Relaxed structures: Fm-3m AgBr(100) on Fm-3m NaBr(100)

5 cells of AgBr(100) on 5 of NaBr(100), with [03-1] along [01-3]; the film is strained by +2.6% and +2.6% in the plane and −2.2% along its normal. The learned potential PET-MAD placed the film on the substrate, for up to three pairs of terminations. DFT then relaxed up to 6 Å on each side of the interface, with the rest of the substrate held and the rest of the film rigid, and the same atoms of each slab alone.

The interface (40 Ag, 75 Br and 35 Na atoms), relaxed in r2SCAN+rVV10:
150
Lattice="4.165 8.3299 0 -8.3299 4.165 0 0 0 53.76" pbc="T T F"
Br -2.081 2.077 6.642
Br -6.246 6.242 6.642
Br -2.081 6.242 6.642
Br 2.084 6.242 6.642
Br -2.081 10.407 6.642
Na -4.162 4.162 6.771
Na 0.003 4.162 6.771
Na -4.162 8.327 6.771
Na 0.003 8.327 6.771
Na -4.162 12.492 6.771
Na -2.074 2.085 9.633
Na -6.239 6.25 9.633
Na -2.074 6.25 9.633
Na 2.091 6.25 9.633
Na -2.074 10.415 9.633
Br -4.165 4.162 9.67
Br 0 4.162 9.67
Br -4.165 8.327 9.67
Br 0 8.327 9.67
Br -4.165 12.492 9.67
Na 0 0 12.603
Br -2.083 2.083 12.603
Na -4.165 4.165 12.603
Na 0 4.165 12.603
Br -6.247 6.247 12.603
Br -2.083 6.247 12.603
Br 2.083 6.247 12.603
Na -4.165 8.33 12.603
Na 0 8.33 12.603
Br -2.083 10.412 12.603
Br 0 0 15.548
Na -2.083 2.083 15.548
Br -4.165 4.165 15.548
Br 0 4.165 15.548
Na -6.247 6.247 15.548
Na -2.083 6.247 15.548
Na 2.083 6.247 15.548
Br -4.165 8.33 15.548
Br 0 8.33 15.548
Na -2.083 10.412 15.548
Na 0 0 18.493
Br -2.083 2.083 18.493
Na -4.165 4.165 18.493
Na 0 4.165 18.493
Br -6.247 6.247 18.493
Br -2.083 6.247 18.493
Br 2.083 6.247 18.493
Na -4.165 8.33 18.493
Na 0 8.33 18.493
Br -2.083 10.412 18.493
Br -4.169 4.172 21.41
Na 2.078 6.254 21.384
Br 0 0.018 21.452
Na -2.093 2.088 21.457
Br -0.007 4.16 21.451
Na -2.084 6.247 21.458
Na -6.244 6.255 21.459
Br -4.157 8.334 21.451
Br -0.015 8.34 21.452
Na -2.087 10.426 21.459
Na -4.173 4.179 24.302
Br 2.073 6.26 24.26
Na -0.032 0.028 24.393
Na 0.018 4.16 24.393
Na -0.024 8.317 24.395
Na -4.157 8.367 24.39
Br -2.135 2.14 24.451
Br -6.212 6.216 24.453
Br -2.134 6.216 24.451
Br -2.044 10.469 24.453
Ag 2.065 6.266 27.125
Br 0.52 3.972 27.276
Br -4.176 4.184 27.305
Br -0.226 7.813 27.279
Br 3.618 8.554 27.27
Br -3.975 8.881 27.265
Ag -1.933 2.51 27.464
Ag -6.423 5.852 27.477
Ag -2.516 6.432 27.468
Ag -1.691 10.269 27.471
Ag -1.698 0.854 30.011
Ag 1.632 3.386 30.016
Ag -0.848 6.702 30.015
Ag -3.38 10.033 30.012
Br 2.059 6.286 30.135
Br -1.38 3.701 30.18
Ag -4.194 4.206 30.194
Br -7.008 4.7 30.185
Br -3.696 7.018 30.186
Br -0.53 9.719 30.18
Br -1.694 0.869 32.929
Br 1.639 3.368 32.929
Ag -1.277 3.785 32.929
Br -4.192 4.201 32.929
Ag -7.108 4.618 32.929
Ag 2.055 6.284 32.929
Br -0.86 6.7 32.929
Ag -3.776 7.117 32.929
Ag -0.444 9.616 32.929
Br -3.36 10.032 32.929
Ag -1.694 0.869 35.736
Ag 1.639 3.368 35.736
Br -1.277 3.785 35.736
Ag -4.192 4.201 35.736
Br -7.108 4.618 35.736
Br 2.055 6.284 35.736
Ag -0.86 6.7 35.736
Br -3.776 7.117 35.736
Br -0.444 9.616 35.736
Ag -3.36 10.032 35.736
Br -1.694 0.869 38.543
Br 1.639 3.368 38.543
Ag -1.277 3.785 38.543
Br -4.192 4.201 38.543
Ag -7.108 4.618 38.543
Ag 2.055 6.284 38.543
Br -0.86 6.7 38.543
Ag -3.776 7.117 38.543
Ag -0.444 9.616 38.543
Br -3.36 10.032 38.543
Ag -1.694 0.869 41.35
Ag 1.639 3.368 41.35
Br -1.277 3.785 41.35
Ag -4.192 4.201 41.35
Br -7.108 4.618 41.35
Br 2.055 6.284 41.35
Ag -0.86 6.7 41.35
Br -3.776 7.117 41.35
Br -0.444 9.616 41.35
Ag -3.36 10.032 41.35
Br -1.68 0.877 44.106
Br 1.652 3.376 44.106
Br -4.179 4.209 44.106
Br -0.847 6.708 44.106
Br -3.346 10.04 44.106
Ag -1.26 3.796 44.273
Ag -7.091 4.629 44.273
Ag 2.072 6.295 44.273
Ag -3.759 7.128 44.273
Ag -0.427 9.627 44.273
Ag -1.685 0.873 46.846
Ag 1.647 3.372 46.846
Ag -4.184 4.205 46.846
Ag -0.852 6.704 46.846
Ag -3.351 10.036 46.846
Br -1.27 3.79 47.086
Br -7.101 4.622 47.086
Br 2.062 6.288 47.086
Br -3.77 7.122 47.086
Br -0.437 9.62 47.086

The strained slab of Fm-3m AgBr(100) alone (40 Ag and 40 Br atoms), relaxed in r2SCAN+rVV10:
80
Lattice="4.165 8.3299 0 -8.3299 4.165 0 0 0 33.6" pbc="T T F"
Br 1.179 2.943 6.854
Br -4.704 3.89 6.901
Br -1.393 6.366 6.895
Br 1.937 8.878 6.877
Br -3.766 9.673 6.915
Ag -4.461 6.643 7.285
Ag -1.084 9.115 7.274
Ag -2.104 3.236 7.39
Ag -7.922 4.062 7.361
Ag 1.154 5.578 7.472
Ag -6.625 7.554 9.638
Ag -1.646 0.91 9.65
Ag -4.151 4.234 9.662
Ag -0.826 6.753 9.666
Ag -3.303 10.064 9.672
Br -1.198 3.824 9.864
Br -7.076 4.657 9.873
Br 2.116 6.34 9.855
Br -3.752 7.131 9.877
Br -0.406 9.646 9.873
Br -1.702 0.876 12.61
Br 1.63 3.375 12.61
Ag -1.285 3.791 12.61
Br -4.201 4.208 12.61
Ag -7.116 4.624 12.61
Ag 2.047 6.29 12.61
Br -0.869 6.707 12.61
Ag -3.784 7.123 12.61
Ag -0.452 9.622 12.61
Br -3.368 10.039 12.61
Ag -1.702 0.876 15.417
Ag 1.63 3.375 15.417
Br -1.285 3.791 15.417
Ag -4.201 4.208 15.417
Br -7.116 4.624 15.417
Br 2.047 6.29 15.417
Ag -0.869 6.707 15.417
Br -3.784 7.123 15.417
Br -0.452 9.622 15.417
Ag -3.368 10.039 15.417
Br -1.702 0.876 18.224
Br 1.63 3.375 18.224
Ag -1.285 3.791 18.224
Br -4.201 4.208 18.224
Ag -7.116 4.624 18.224
Ag 2.047 6.29 18.224
Br -0.869 6.707 18.224
Ag -3.784 7.123 18.224
Ag -0.452 9.622 18.224
Br -3.368 10.039 18.224
Ag -1.702 0.876 21.032
Ag 1.63 3.375 21.032
Br -1.285 3.791 21.032
Ag -4.201 4.208 21.032
Br -7.116 4.624 21.032
Br 2.047 6.29 21.032
Ag -0.869 6.707 21.032
Br -3.784 7.123 21.032
Br -0.452 9.622 21.032
Ag -3.368 10.039 21.032
Br -1.688 0.884 23.787
Br 1.643 3.383 23.787
Br -4.188 4.216 23.787
Br -0.856 6.715 23.787
Br -3.354 10.047 23.787
Ag -1.268 3.803 23.954
Ag -7.099 4.636 23.954
Ag 2.064 6.302 23.954
Ag -3.767 7.135 23.954
Ag -0.435 9.634 23.954
Ag -1.693 0.879 26.527
Ag 1.639 3.378 26.527
Ag -4.192 4.212 26.527
Ag -0.86 6.71 26.527
Ag -3.359 10.042 26.527
Br -1.279 3.796 26.767
Br -7.11 4.629 26.767
Br 2.053 6.295 26.767
Br -3.778 7.128 26.767
Br -0.446 9.627 26.767
